Relaxed structures: amorphous SiO2/HfO2 with an oxide layer of 50% Ac and 50% Al

Each slab has the added oxide between SiO2 below and HfO2 above. Learned potentials melted, quenched and relaxed it. DFT then relaxed only its middle, for up to 12 steps.

A slab (Ac4Al4Hf24O108Si24), relaxed in r2SCAN:
164
Lattice="10.5 0 0 0 10.5 0 0 0 29" pbc="T T F"
O 4.016 4.548 5.229
O 1.372 5.433 5.348
O 9.2 5.596 5.3
O 5.059 8.904 5.309
O 6.581 5.103 5.434
O 3.246 7.139 5.408
O 7.426 7.683 5.473
O 7.062 10.428 5.546
O 5.934 2.507 5.592
O 8.515 2.015 5.695
O 2.529 9.743 5.686
Si 2.9 5.617 5.816
O 0.161 3.307 5.868
Si 5.436 4.038 5.9
Si 7.759 6.128 5.883
O 0.315 0.647 5.998
Si 0.003 4.905 6.021
Si 3.629 8.592 5.98
Si 6.535 8.962 5.975
Si 7.073 1.446 6.126
Si 9.963 1.967 6.398
Si 1.467 10.311 6.771
O 2.956 5.472 7.441
O 5.168 4.098 7.515
O 7.894 6.068 7.494
O 0.84 8.974 7.49
O 10.377 5.223 7.62
O 3.792 8.636 7.616
O 6.391 8.9 7.614
O 7.075 1.338 7.744
O 2.117 0.875 7.845
O 9.82 1.981 8.018
O 5.305 6.587 7.974
Si 4.356 5.309 8.239
O 4.625 1.343 8.324
Si 5.158 8.145 8.357
Si 9.157 5.873 8.473
O 9.566 7.445 8.754
Si 10.432 8.774 8.825
Si 3.137 1.313 8.963
Si 6.066 1.338 9.01
O 9.527 10.11 9.063
O 2.768 2.849 9.235
Si 9.909 1.162 9.408
O 4.277 4.97 9.799
O 8.896 5.227 9.913
O 4.856 8.407 9.933
O 6.01 0.104 10.108
O 6.426 2.533 10.082
O 0.916 8.642 10.12
O 3.355 0.252 10.187
O 0.776 1.271 10.216
Si 3.071 4.003 10.294
O 8.872 1.802 10.527
O 1.821 4.965 10.479
Si 4.651 9.867 10.637
Si 7.521 2.282 11.248
O 3.504 3.175 11.636
Al 9.031 5.012 11.606
Si 0.58 8.666 11.681
O 7.787 3.749 11.995
Al 1.351 5.521 12.027
O 4.353 9.681 12.242
O 0.013 4.394 12.294
O 0.748 7.139 12.327
O 9.605 8.849 12.264
O 1.629 9.791 12.336
Ac 0.889 1.992 12.399
O 7.168 1.263 12.483
O 8.515 6.114 12.992
Al 3.814 3.981 13.121
O 2.682 5.302 13.106
Si 3.039 9.595 13.203
Al 9.682 7.521 13.532
O 9.556 1.375 13.697
O 5.285 4.617 13.76
Si 7.991 1.299 13.914
Hf 7.191 4.593 13.861
O 2.785 8.322 14.083
O 2.922 0.404 14.278
O 2.975 2.994 14.329
O 7.429 2.699 14.583
O 9.515 8.909 14.838
O 0.128 6.717 14.965
O 7.596 0.198 15.114
Si 2.923 1.716 15.328
Ac 2.511 5.613 15.466
O 7.787 5.048 15.661
Si 8.266 9.318 15.761
Ac 1.391 9.137 15.919
O 0.472 4.278 16.042
O 7.354 8.015 15.994
O 1.485 1.644 16.095
Hf 9.529 5.643 16.288
O 4.113 1.829 16.41
O 3.237 7.543 16.447
Ac 7.451 2.591 17.14
O 8.706 9.596 17.368
Hf 0.608 2.935 17.601
O 2.465 4.214 17.733
O 9.24 4.106 17.793
O 5.615 6.62 17.836
O 2.629 9.653 17.843
O 5.55 3.813 17.934
O 9.163 6.712 17.94
O 5.613 9.163 18.003
O 9.746 1.524 18.061
Hf 7.224 7.817 18.058
Hf 3.848 2.761 18.236
Hf 3.849 7.896 18.249
O 1.808 6.952 18.54
O 1.923 1.939 18.817
O 7.271 1.085 19.036
Hf 9.092 0.01 19.203
O 4.274 1.184 19.353
Hf 5.683 5.272 19.412
Hf 2.317 0.1 19.495
Hf 8.986 5.231 19.483
Hf 2.271 5.361 19.478
Hf 5.764 10.393 19.532
O 4.016 6.446 19.726
O 7.355 6.481 19.654
O 0.438 4.316 19.789
O 0.422 9.789 19.797
O 7.476 3.983 19.915
O 7.557 9.147 19.85
O 3.936 3.948 19.964
O 3.911 9.229 20.019
O 2.211 5.199 21.587
O 5.712 5.2 21.586
O 9.211 5.199 21.585
O 2.209 10.451 21.598
O 5.712 10.45 21.596
O 9.209 10.451 21.601
O 2.211 2.67 21.785
O 5.708 2.671 21.786
O 9.209 2.672 21.787
O 2.211 7.925 21.791
O 5.709 7.924 21.79
O 9.21 7.924 21.791
Hf 0.46 3.785 22.068
Hf 3.96 3.784 22.07
Hf 7.459 3.786 22.068
Hf 0.46 9.039 22.083
Hf 3.961 9.037 22.081
Hf 7.46 9.038 22.081
Hf 2.21 1.202 23.18
Hf 5.709 1.2 23.18
Hf 9.208 1.203 23.182
Hf 2.21 6.446 23.173
Hf 5.709 6.447 23.173
Hf 9.209 6.446 23.173
O 0.459 5.151 23.543
O 3.961 5.151 23.543
O 7.462 5.152 23.543
O 0.46 2.347 23.597
O 3.958 2.345 23.601
O 7.458 2.347 23.599
O 0.46 7.591 23.602
O 3.958 7.591 23.602
O 7.458 7.592 23.601
O 0.461 10.405 23.558
O 3.964 10.403 23.555
O 7.458 10.405 23.557

A slab (Ac4Al4Hf24O108Si24), relaxed in r2SCAN:
164
Lattice="10.5 0 0 0 10.5 0 0 0 29" pbc="T T F"
O 4.233 2.712 5.124
O 6.726 3.791 5.054
O 1.91 1.123 5.513
O 9.252 4.657 5.55
Si 5.255 3.833 5.739
O 4.84 5.424 5.718
O 0.233 6.815 5.867
O 0.331 9.541 5.889
Si 3.357 1.663 6.04
Si 7.985 3.82 6.082
O 4.16 0.255 6.268
O 8.543 8.26 6.343
O 8.288 2.269 6.401
Si 10.364 5.351 6.506
Si 10.164 8.204 6.502
Si 1.011 0.326 6.615
O 1.026 4.237 6.648
O 6.202 9.382 6.742
O 4.175 7.852 6.874
Si 4.406 6.244 7.084
Si 4.647 9.438 7.121
O 10.489 1.35 7.32
O 2.946 2.609 7.321
O 5.408 3.419 7.336
Si 7.622 9.087 7.396
O 7.623 4.59 7.472
O 3.037 5.492 7.474
Si 8.918 1.454 7.639
Si 2.288 4.052 7.65
O 8.337 10.475 7.732
O 1.908 10.267 7.839
O 9.9 5.67 8.038
O 10.433 8.205 8.116
Si 6.268 4.406 8.325
O 5.475 5.844 8.292
O 4.267 9.809 8.662
O 7.386 8.302 8.781
O 8.599 2.178 9.036
Si 10.288 6.881 9.044
Si 2.839 0.051 9.139
O 1.841 3.91 9.174
O 3.501 1.472 9.625
O 6.689 3.922 9.789
O 1.089 6.348 9.886
O 6.24 1.486 10.18
Si 7.489 2.527 10.16
O 9.139 7.059 10.159
Si 1.327 4.803 10.409
Si 7.894 8.088 10.361
O 2.216 9.778 10.355
Si 4.712 1.519 10.743
O 0.049 4.052 11.012
Ac 3.904 8.325 11.135
O 8.309 9.387 11.173
O 6.697 7.327 11.261
O 2.562 4.92 11.441
O 8.314 2.596 11.529
O 4.405 2.946 11.512
O 4.513 0.272 11.736
O 4.954 5.611 11.873
Si 9.826 3.047 12.102
Si 3.927 4.38 12.125
O 0.168 1.681 12.352
Si 6.173 6.469 12.591
O 2.472 8.694 12.783
Ac 2.539 1.023 13.186
Ac 9.267 10.125 13.224
O 9.55 3.864 13.417
O 7.171 5.547 13.359
O 5.297 7.619 13.46
O 3.626 4.125 13.655
O 10.431 7.975 13.65
Al 8.302 4.595 14.373
Hf 1.651 8.56 14.526
O 0.945 10.375 14.547
O 3.912 9.672 14.771
Si 4.612 8.2 14.897
Al 9.602 7.299 15.071
O 3.322 2.141 15.198
O 7.639 3.199 15.242
O 8.458 8.668 15.212
Si 3.496 3.765 15.265
O 3.269 7.268 15.283
O 9.068 5.737 15.377
O 2.218 4.614 15.795
O 7.226 0.651 16.011
O 4.841 4.245 16.019
O 5.762 8.23 16.036
O 0.676 7.458 16.115
Si 7.619 2.199 16.459
Al 2.314 6.21 16.48
Al 7.492 9.387 16.479
Ac 4.557 0.696 16.928
O 8.966 2.199 17.414
O 6.502 2.632 17.645
O 3.735 6.146 17.724
O 3.639 9.108 17.745
O 8.962 9.497 17.723
O 3.731 2.748 17.872
Hf 4.996 4.331 18.037
O 1.246 5.946 17.971
O 6.432 9.422 17.97
O 0.996 9.576 18.05
O 0.941 2.49 18.062
O 6.325 6.033 18.051
O 9.24 6.022 18.069
Hf 5.102 7.765 18.239
Hf 10.341 0.736 18.327
Hf 10.397 4.293 18.299
Hf 10.35 7.777 18.271
O 3.509 0.719 19.374
Hf 2.528 9.492 19.449
Hf 7.53 2.424 19.523
Hf 2.523 2.492 19.453
O 8.862 4.049 19.526
Hf 7.735 5.989 19.468
Hf 2.563 6.039 19.579
Hf 7.682 9.547 19.55
O 8.893 0.788 19.674
O 3.643 4.36 19.692
O 8.864 7.834 19.689
O 3.697 7.723 19.815
O 6.337 4.156 19.872
O 1.049 4.326 19.937
O 1.08 7.71 19.896
O 6.355 7.781 19.947
O 1.056 0.77 19.973
O 6.397 0.78 19.98
O 2.237 2.511 21.617
O 7.487 2.514 21.616
O 2.235 6.001 21.618
O 7.486 6.004 21.618
O 2.233 9.502 21.614
O 7.483 9.507 21.613
O 4.96 2.504 21.817
O 10.208 2.505 21.81
O 4.957 6.002 21.817
O 10.207 6.004 21.814
O 4.955 9.5 21.81
O 10.206 9.505 21.805
Hf 0.821 0.755 22.096
Hf 6.069 0.752 22.098
Hf 0.824 4.255 22.101
Hf 6.074 4.254 22.104
Hf 0.82 7.754 22.097
Hf 6.069 7.752 22.1
Hf 3.485 2.501 23.204
Hf 8.735 2.503 23.2
Hf 3.483 5.999 23.205
Hf 8.735 6.004 23.203
Hf 3.482 9.498 23.201
Hf 8.734 9.504 23.196
O 4.627 0.746 23.623
O 2.187 0.755 23.57
O 7.438 0.757 23.57
O 9.879 0.752 23.621
O 4.633 4.25 23.63
O 2.19 4.254 23.578
O 7.441 4.257 23.579
O 9.883 4.252 23.624
O 2.186 7.751 23.573
O 4.628 7.751 23.628
O 7.439 7.758 23.571
O 9.879 7.757 23.622

A slab (Ac4Al4Hf24O108Si24), relaxed in r2SCAN:
164
Lattice="10.5 0 0 0 10.5 0 0 0 29" pbc="T T F"
O 2.177 1.953 5.02
O 4.917 3.121 5.282
O 10.025 1.533 5.438
O 7.594 2.522 5.534
O 1.139 9.95 5.54
O 7.888 10.375 5.667
Si 1.027 1.058 5.798
Si 3.613 2.255 5.793
O 4.228 0.771 5.967
Si 8.544 1.323 6.083
Si 6.32 3.353 6.119
O 6.665 4.953 6.126
O 7.317 7.693 6.064
O 0.892 7.412 6.279
O 9.104 5.886 6.399
O 3.289 8.769 6.418
O 0.946 4.78 6.621
Si 1.653 8.799 6.587
Si 7.544 6.204 6.707
Si 7.343 9.203 6.667
Si 0.102 6.146 6.928
Si 4.272 9.977 6.936
O 3.107 3.1 7.093
O 5.803 9.532 7.059
O 1.308 1.248 7.404
O 6.145 2.661 7.597
Si 2.081 4.221 7.628
O 8.712 1.345 7.727
O 8.376 9.32 7.947
O 3.034 5.487 7.984
O 1.35 9.315 8.129
O 3.615 0.023 8.321
O 7.179 6.339 8.285
Si 2.012 0.276 8.515
O 10.498 6.438 8.508
Si 8.544 0.18 8.851
O 1.372 3.648 8.936
O 5.175 4.626 8.865
Si 5.657 3.114 9.087
Si 4.067 5.736 9.153
O 4.884 7.117 9.199
Si 6.455 6.855 9.632
O 9.834 0.152 9.815
O 7.239 0.305 9.837
O 4.421 2.396 9.874
O 1.806 0.714 10.041
Si 0.229 6.615 10.093
O 6.958 8.273 10.111
O 6.828 3.248 10.216
Si 1.03 3.687 10.501
O 3.316 5.564 10.554
O 9.475 7.453 10.604
O 1.575 7.374 10.699
Si 0.338 0.933 10.817
O 10.462 2.514 10.817
O 0.285 5.117 10.787
O 6.58 5.787 10.87
Si 6.911 9.649 10.974
O 2.365 3.347 11.343
Si 3.897 2.773 11.405
Si 6.501 4.273 11.449
Si 2.636 6.543 11.656
O 8.274 9.524 11.908
O 5.645 9.687 11.915
O 4.936 3.988 11.995
Si 9.054 8.101 12.039
O 0.657 0.373 12.257
Ac 3.206 9.909 12.295
O 3.916 1.57 12.397
O 3.754 7.337 12.502
O 7.547 3.967 12.643
O 1.956 5.658 12.844
O 8.117 7.059 12.827
O 10.359 8.258 12.969
O 8.156 1.534 13.883
Si 7.709 3.078 14.018
Hf 3.643 5.297 14.027
Ac 10.045 5.97 14.06
Ac 6.5 8.097 14.339
Ac 10.362 10.198 14.438
O 2.248 9.569 14.509
O 5.487 5.647 14.774
O 6.339 3.048 14.88
O 2.93 3.769 14.945
O 8.915 3.804 14.863
O 5.752 0.086 14.998
O 8.191 9.644 15.189
Al 7.362 0.701 15.26
O 3.026 6.543 15.432
O 8.16 6.677 15.592
Al 2.42 8.251 15.626
O 0.655 7.611 15.656
Al 5.888 4.34 15.957
O 0.522 4.822 16.213
O 4.182 8.644 16.172
Al 4.695 10.341 16.311
O 7.993 1.618 16.74
Hf 2.269 3.759 16.827
O 3.645 1.154 16.873
O 0.57 2.379 16.875
Hf 9.28 3.629 16.891
O 4.451 4.595 17.012
O 7.279 4.484 17.057
Hf 3.986 6.56 17.315
Hf 0.552 6.594 17.422
Hf 7.822 6.418 17.468
O 2.255 7.994 17.52
O 5.935 7.294 17.602
O 9.335 7.887 17.66
O 2.261 5.481 17.941
O 5.762 10.403 17.853
O 9.476 5.331 18.055
O 9.647 0.097 18.732
Hf 7.552 1.178 18.668
Hf 0.579 1.503 18.69
Hf 4.084 1.165 18.787
O 9.237 2.722 18.829
O 2.428 2.758 18.78
O 1.932 0.057 18.924
O 5.826 2.322 19
Hf 5.842 8.634 19.217
O 4.05 7.206 19.415
Hf 2.451 8.7 19.384
Hf 9.209 8.738 19.385
O 7.609 7.234 19.549
O 0.613 7.491 19.536
O 7.448 9.809 19.603
O 4.194 9.776 19.69
O 4.124 4.54 20.441
O 7.563 4.518 20.44
O 0.592 4.558 20.436
O 0.58 2.036 20.672
O 3.978 2.021 20.714
O 7.681 1.956 20.681
Hf 5.84 3.481 20.828
Hf 2.365 3.567 20.847
Hf 9.317 3.551 20.857
O 2.326 7.973 21.282
O 5.828 7.972 21.277
O 9.341 7.969 21.281
Hf 0.598 6.435 21.481
Hf 4.098 6.439 21.479
Hf 7.603 6.436 21.479
O 5.837 0.045 21.947
O 2.331 0.043 21.959
O 9.331 0.039 21.962
O 2.347 5.45 21.978
O 9.347 5.446 21.986
O 5.848 5.452 21.976
Hf 0.577 1.142 22.506
Hf 4.078 1.144 22.496
Hf 7.58 1.144 22.508
O 2.337 2.48 22.661
O 5.835 2.48 22.663
O 9.338 2.476 22.679
Hf 2.334 8.875 23.088
Hf 5.835 8.88 23.082
Hf 9.337 8.872 23.089
O 0.588 7.621 23.226
O 4.088 7.625 23.22
O 7.588 7.627 23.217
O 0.583 10.062 23.808
O 4.09 10.066 23.799
O 7.577 10.065 23.808

A slab (Ac4Al4Hf24O108Si24), relaxed in r2SCAN:
164
Lattice="10.5 0 0 0 10.5 0 0 0 29" pbc="T T F"
O 7.251 0.693 5.215
O 0.292 7.362 5.245
O 4.544 0.043 5.298
O 9.718 9.804 5.33
O 3.735 7.748 5.44
O 1.915 9.595 5.37
O 5.562 2.706 5.688
O 0.119 4.393 5.663
Si 0.486 8.895 5.815
Si 3.477 9.357 5.82
Si 8.717 0.44 5.947
Si 5.759 1.071 5.852
O 9.642 1.796 5.945
O 4.323 5.068 5.945
Si 0.344 5.976 6.142
Si 3.5 6.407 6.402
Si 5.507 4.121 6.56
O 1.92 6.02 6.619
Si 10.071 3.192 6.657
O 6.832 5.11 6.692
O 9.479 6.137 7.071
O 5.866 0.78 7.448
O 8.721 3.647 7.422
O 0.529 8.757 7.449
O 3.595 9.379 7.449
O 8.28 10.356 7.418
Si 8.234 5.179 7.559
O 4.152 6.838 7.829
O 6.113 8.684 7.834
O 0.654 3.058 7.873
O 5.189 3.599 8.068
Si 6.819 10.139 8.101
Si 4.563 8.34 8.253
O 0.574 0.648 8.445
Si 0.458 9.596 8.821
Si 1.179 2.031 8.957
O 7.932 5.687 9.064
O 2.774 2.044 9.156
O 9.575 9.117 9.546
Si 5.404 3.494 9.662
O 6.691 10.339 9.7
O 4.639 8.582 9.86
O 1.607 9.297 9.976
O 6.922 3.59 10.141
O 9.448 3.939 10.199
O 4.933 2.067 10.311
O 4.544 4.689 10.403
Si 8.047 4.706 10.35
O 0.802 2.248 10.502
O 7.233 7.979 10.486
Si 6.038 9.105 10.563
Si 3.36 1.944 10.678
Si 8.738 8.573 10.819
Si 10.104 2.967 11.302
O 3 0.527 11.423
Si 1.931 9.726 11.523
O 9.558 7.394 11.603
O 7.977 5.37 11.829
O 9.177 1.863 11.93
O 3.193 3.073 11.883
O 8.402 9.708 11.877
Si 4.143 4.473 11.975
O 5.668 9.427 12.096
O 0.601 10.14 12.343
O 0.211 3.913 12.437
O 2.684 8.688 12.515
Al 9.478 0.323 12.598
O 3.343 5.678 12.728
Si 8.75 6.511 12.716
O 5.434 4.132 12.867
Al 6.346 8.514 13.44
O 6.69 1.498 13.537
Al 3.353 7.351 13.466
O 7.685 7.375 13.566
Ac 4.415 0.757 13.751
O 9.855 5.915 13.774
Si 10.094 4.284 13.883
O 4.993 7.577 14.044
O 9.206 0.104 14.323
O 8.678 3.67 14.288
Hf 6.621 3.404 14.37
O 1.881 1.051 14.607
Al 7.57 0.567 14.762
O 0.892 3.803 14.805
O 6.543 9.616 14.83
O 4.733 2.692 14.986
O 2.424 7.272 14.982
Ac 0.679 9.143 15.035
Ac 3.627 4.762 15.3
Si 1.252 2.293 15.425
O 6.132 5.042 15.461
O 7.173 1.819 16.028
O 10.376 1.869 16.147
Ac 6.661 7.21 16.27
O 9.416 7.906 16.287
O 2.426 2.752 16.488
O 4.447 8.595 17.424
O 4.429 5.807 17.531
O 1.313 8.306 17.61
O 1.367 5.728 17.673
O 8.376 5.861 17.72
O 8.353 0.254 17.79
O 1.352 0.374 17.779
Hf 10.133 6.947 17.791
O 4.772 0.922 17.898
Hf 6.756 1.724 17.937
Hf 3.034 7.288 17.949
Hf 10.018 1.532 18.026
Hf 2.877 1.765 18.195
O 8.556 2.8 18.587
O 6.207 3.555 18.579
O 0.914 2.764 18.814
O 6.581 8.57 18.947
Hf 4.831 9.677 19.119
O 3.324 3.45 19.153
Hf 8.109 4.655 19.23
Hf 4.819 4.826 19.246
Hf 1.444 4.572 19.317
O 9.869 8.345 19.261
Hf 1.261 9.566 19.312
Hf 8.21 9.56 19.384
O 3.07 8.526 19.544
O 10.06 5.464 19.701
O 10.091 0.389 19.803
O 2.965 0.501 19.805
O 6.59 0.536 19.756
O 6.527 5.785 19.845
O 3.032 5.929 19.763
O 1.295 4.575 21.436
O 4.794 4.573 21.434
O 8.292 4.576 21.437
O 1.296 9.826 21.433
O 4.793 9.822 21.434
O 8.292 9.825 21.431
O 4.794 1.849 21.629
O 1.295 1.852 21.629
O 8.293 1.851 21.628
O 1.293 7.101 21.627
O 4.794 7.098 21.628
O 8.293 7.1 21.628
Hf 3.043 0.735 21.92
Hf 6.543 0.735 21.919
Hf 10.043 0.738 21.916
Hf 3.042 5.984 21.917
Hf 6.542 5.984 21.919
Hf 10.043 5.986 21.92
Hf 1.295 3.321 23.02
Hf 4.794 3.32 23.017
Hf 8.294 3.32 23.019
Hf 1.295 8.571 23.016
Hf 4.794 8.568 23.018
Hf 8.294 8.571 23.015
O 3.044 2.171 23.446
O 6.544 2.171 23.445
O 10.044 2.172 23.444
O 3.044 4.612 23.39
O 6.541 4.611 23.392
O 10.043 4.614 23.392
O 3.043 7.42 23.442
O 6.544 7.421 23.444
O 10.044 7.423 23.443
O 3.043 9.861 23.392
O 6.544 9.862 23.39
O 10.043 9.864 23.385

A slab (Ac4Al4Hf24O108Si24), relaxed in r2SCAN:
164
Lattice="10.5 0 0 0 10.5 0 0 0 29" pbc="T T F"
O 6.674 5.241 5.137
O 9.338 4.465 5.278
O 5.724 2.921 5.381
O 8.583 6.984 5.367
O 5.652 0.36 5.511
O 3.814 4.537 5.592
O 0.122 8.522 5.609
O 7.84 9.416 5.605
O 0.932 2.723 5.654
Si 5.435 4.437 5.836
Si 8.158 5.497 5.767
O 5.369 8.294 5.757
O 1.144 0.239 5.852
O 3.397 1.702 5.944
O 3.029 6.829 5.973
Si 9.041 8.372 6.023
Si 5.002 1.686 6.127
Si 0.051 3.935 6.231
Si 6.322 9.556 6.171
Si 1.845 1.586 6.354
O 1.177 5.092 6.454
O 2.973 9.179 6.498
Si 1.333 9.261 6.455
Si 2.759 5.348 6.555
Si 4.019 7.942 6.589
O 5.596 4.886 7.398
O 8.157 5.403 7.394
O 9.838 3.473 7.626
O 8.956 8.503 7.645
O 5.412 1.902 7.672
O 6.14 9.698 7.789
O 1.737 1.59 7.974
O 4.577 7.365 8.025
O 0.969 8.95 8.012
O 3.217 5.222 8.137
Si 8.679 4.283 8.445
Si 4.744 5.787 8.451
O 9.903 0.354 8.707
Si 9.995 9.21 8.657
O 7.448 3.324 8.903
Si 6.168 2.351 9.036
O 3.971 10.278 8.982
Si 0.774 1.175 9.232
Si 5.525 10.151 9.214
O 6.496 0.9 9.648
O 9.179 4.881 9.905
O 5.342 5.766 9.913
O 0.343 2.439 10.103
O 5.274 3.184 10.099
O 9.686 8.609 10.125
Ac 2.75 8.717 10.202
O 1.355 0.116 10.305
O 5.601 9.196 10.609
Si 5.647 4.519 10.957
Si 8.775 4.604 11.501
O 7.15 4.678 11.519
O 9.145 0.462 11.568
Si 9.612 9.303 11.584
Al 10.33 1.937 11.668
O 3.735 10.496 11.865
Si 5.25 9.95 12.049
O 4.616 4.645 12.146
O 3.248 7.347 12.086
O 6.415 0.586 12.232
O 9.245 3.2 12.152
O 0.439 8.92 12.34
O 8.26 9.027 12.526
O 9.41 5.733 12.553
Si 7.882 0.19 12.695
Al 2.457 0.697 12.912
O 0.785 1.291 12.967
O 1.458 5.198 13.04
Hf 3.347 5.751 13.094
O 3.21 2.155 13.438
O 5.335 9.067 13.4
Si 0.094 5.724 13.706
O 2.432 9.618 13.965
Al 0.806 8.929 14.062
O 8.198 0.573 14.183
O 0.303 7.227 14.423
Al 3.933 8.708 14.386
O 3.964 6.952 14.663
Si 3.524 2.654 14.905
O 3.934 4.265 14.883
O 10.346 4.906 15.101
O 10.281 9.796 15.15
Ac 10.021 1.919 15.301
Ac 8.26 8.708 15.327
O 4.767 1.662 15.381
O 2.236 2.485 15.91
O 4.173 9.426 15.992
O 7.999 2.877 16.115
O 6.426 6.074 16.115
Hf 4.355 5.7 16.26
Si 4.832 0.371 16.357
O 6.417 10.428 16.609
Hf 0.566 6.029 16.718
O 2.463 6.567 16.776
O 9.889 7.627 17.135
O 3.918 0.934 17.624
O 0.845 4.231 17.648
O 3.717 4.188 17.587
O 8.801 1.113 17.891
O 8.789 4.834 17.884
Hf 7.101 6.135 17.943
O 0.993 1.047 18.005
Hf 2.18 2.696 17.974
Hf 7.668 2.95 17.958
O 7.659 8.189 18.026
O 5.056 6.451 18.2
Hf 7.235 10.221 18.45
Ac 3.365 8.167 18.701
O 6.365 4.386 18.783
O 6.38 1.574 18.885
O 0.466 6.456 19.076
Hf 9.483 7.855 19.17
O 5.546 9.633 19.255
Hf 10.133 1.265 19.423
Hf 10.176 4.58 19.425
Hf 4.449 4.709 19.386
Hf 4.561 0.885 19.525
O 0.842 2.919 19.718
O 3.542 2.795 19.756
O 8.806 2.9 19.799
O 8.937 9.839 19.774
O 8.402 6.385 19.879
O 3.219 6.152 19.964
O 3.038 10.104 19.977
O 4.56 4.59 21.55
O 4.566 1.087 21.555
O 9.817 1.095 21.559
O 9.811 4.604 21.556
O 4.567 8.085 21.557
O 9.819 8.109 21.566
O 2.031 4.593 21.742
O 7.283 4.599 21.749
O 2.036 1.093 21.751
O 7.286 1.094 21.755
O 2.037 8.096 21.754
O 7.289 8.098 21.761
Hf 3.147 2.844 22.031
Hf 8.396 2.848 22.036
Hf 3.151 6.342 22.033
Hf 8.401 6.348 22.045
Hf 3.152 9.844 22.038
Hf 8.405 9.848 22.05
Hf 0.563 1.097 23.144
Hf 5.812 1.091 23.142
Hf 0.563 4.596 23.139
Hf 5.809 4.592 23.138
Hf 0.569 8.098 23.149
Hf 5.814 8.091 23.146
O 4.511 2.843 23.508
O 9.762 2.855 23.51
O 4.516 6.336 23.511
O 9.77 6.352 23.519
O 4.517 9.84 23.515
O 9.768 9.856 23.53
O 1.706 2.847 23.561
O 6.954 2.844 23.561
O 1.713 6.342 23.56
O 6.958 6.341 23.57
O 1.712 9.848 23.566
O 6.958 9.845 23.572

A slab (Ac4Al4Hf24O108Si24), relaxed in r2SCAN:
164
Lattice="10.5 0 0 0 10.5 0 0 0 29" pbc="T T F"
O 4.896 7.964 5.147
O 9.456 5.36 5.152
O 6.75 5.894 5.173
O 4.37 0.25 5.448
O 0.571 7.324 5.448
O 1.628 4.806 5.534
O 2.514 9.02 5.549
O 4.18 5.397 5.606
Si 5.356 6.507 5.766
O 6.089 2.103 5.914
O 3.513 2.834 5.893
Si 0.357 5.767 5.887
Si 4.083 9.208 5.872
O 0.042 10.028 5.902
Si 8.049 5.33 5.978
Si 1.043 8.726 6.108
Si 3.06 4.377 6.206
Si 4.574 1.642 6.266
O 7.927 3.803 6.487
O 8.487 1.21 6.684
Si 7.349 2.369 6.895
Si 9.803 0.37 7.106
O 8.207 6.273 7.299
O 5.62 6.753 7.349
O 0.142 5.611 7.508
O 4.476 9.098 7.453
O 1.114 8.47 7.7
O 0.369 1.413 7.81
O 2.906 4.525 7.83
O 4.504 1.344 7.87
O 9.441 9.755 8.235
Si 4.758 7.742 8.287
O 6.78 2.412 8.431
Si 9.351 6.058 8.413
O 3.315 7.041 8.453
Si 0.017 8.71 8.858
Si 2.917 5.617 9.011
Si 5.453 1.814 9.138
O 9.572 7.418 9.181
Si 0.465 1.883 9.347
O 1.262 3.261 9.441
O 8.79 4.865 9.388
O 9.427 2.232 9.741
O 5.426 8.188 9.7
O 1.557 5.686 9.912
O 4.128 5.231 10.011
O 4.548 2.718 10.127
O 6.264 0.892 10.254
O 0.727 8.801 10.286
O 1.167 0.881 10.402
Si 8.981 3.637 10.429
Si 1.217 4.294 10.704
O 3.183 8.361 10.919
Si 4.061 3.974 11.024
O 7.645 3.121 11.228
Si 4.752 8.32 11.19
O 10.238 4.162 11.353
Si 7.097 1.586 11.482
Si 1.684 8.385 11.532
O 2.523 3.9 11.583
Si 1.538 0.75 11.998
O 5.362 7.049 12.002
O 8.306 0.639 12.052
O 5.029 4.345 12.246
O 5.152 9.573 12.153
O 3.04 1.232 12.278
O 1.48 7.104 12.428
O 1.52 9.693 12.494
O 5.976 1.653 12.71
O 0.309 1.482 12.789
Al 4.497 0.553 12.875
Si 5.111 5.776 13.04
Si 9.382 0.901 13.321
Ac 7.518 8.183 13.508
Al 2.026 6.129 13.814
O 0.913 4.821 13.947
O 6.482 5.807 13.863
O 3.765 6.025 13.861
O 9.642 9.946 13.973
O 8.598 1.943 14.298
O 9.478 7.224 14.251
O 4.565 0.647 14.659
Hf 6.628 1.607 14.726
Al 10.275 5.741 14.859
O 7.116 10.27 15.013
O 1.261 6.973 15.249
Hf 0.277 8.714 15.197
O 1.954 9.728 15.747
O 7.006 7.755 15.768
O 9.188 4.861 15.886
O 6.211 2.751 16.185
Ac 6.825 5.387 16.252
Hf 3.68 -0.001 16.369
O 9.472 8.782 16.727
Hf 7.254 9.379 16.81
O 5.221 9.509 17.13
Ac 9.772 2.88 17.241
O 4.1 1.441 17.648
O 7.869 0.869 17.711
O 1.229 1.311 17.946
O 1.303 4.043 17.924
O 7.635 3.721 18.066
O 4.439 3.903 18.114
O 8.02 6.367 18.18
O 4.082 6.863 18.236
O 0.85 6.857 18.255
Hf 6.021 2.567 18.376
Hf 9.483 7.71 18.545
Hf 2.701 2.734 18.564
Al 2.464 7.489 18.605
O 7.483 8.954 18.839
O 2.517 9.242 18.836
O 9.714 4.104 19.54
O 9.953 9.397 19.5
Hf 1.098 0.165 19.569
Hf 8.225 0.228 19.619
Hf 0.902 5.173 19.64
Ac 5.016 8.995 19.636
Hf 7.921 5.046 19.696
Hf 4.438 5.325 19.659
O 6.353 1.152 19.925
O 6.103 4.016 19.93
O 2.699 4.146 20.029
O 9.81 1.345 20.08
O 2.602 1.407 20.152
O 9.654 6.545 20.206
O 2.62 6.676 20.196
O 6.041 6.662 20.188
O 0.948 0.093 21.795
O 4.458 0.093 21.796
O 7.949 0.092 21.799
O 0.948 5.344 21.795
O 4.455 5.344 21.797
O 7.949 5.341 21.799
O 0.947 2.617 21.988
O 4.45 2.619 21.989
O 7.947 2.616 21.995
O 0.95 7.868 21.987
O 4.452 7.868 21.991
O 7.95 7.867 21.993
Hf 2.7 1.504 22.279
Hf 6.199 1.501 22.284
Hf 9.697 1.502 22.282
Hf 2.7 6.754 22.279
Hf 6.201 6.752 22.283
Hf 9.699 6.753 22.28
Hf 0.949 4.088 23.377
Hf 4.45 4.088 23.379
Hf 7.949 4.087 23.382
Hf 0.951 9.338 23.377
Hf 4.453 9.338 23.38
Hf 7.952 9.337 23.382
O 2.701 0.131 23.747
O 2.698 5.38 23.749
O 6.2 0.128 23.758
O 9.7 0.13 23.754
O 2.698 2.94 23.803
O 6.197 2.937 23.809
O 9.7 2.939 23.806
O 6.199 5.378 23.756
O 9.698 5.38 23.753
O 2.7 8.19 23.804
O 6.201 8.187 23.808
O 9.703 8.19 23.805
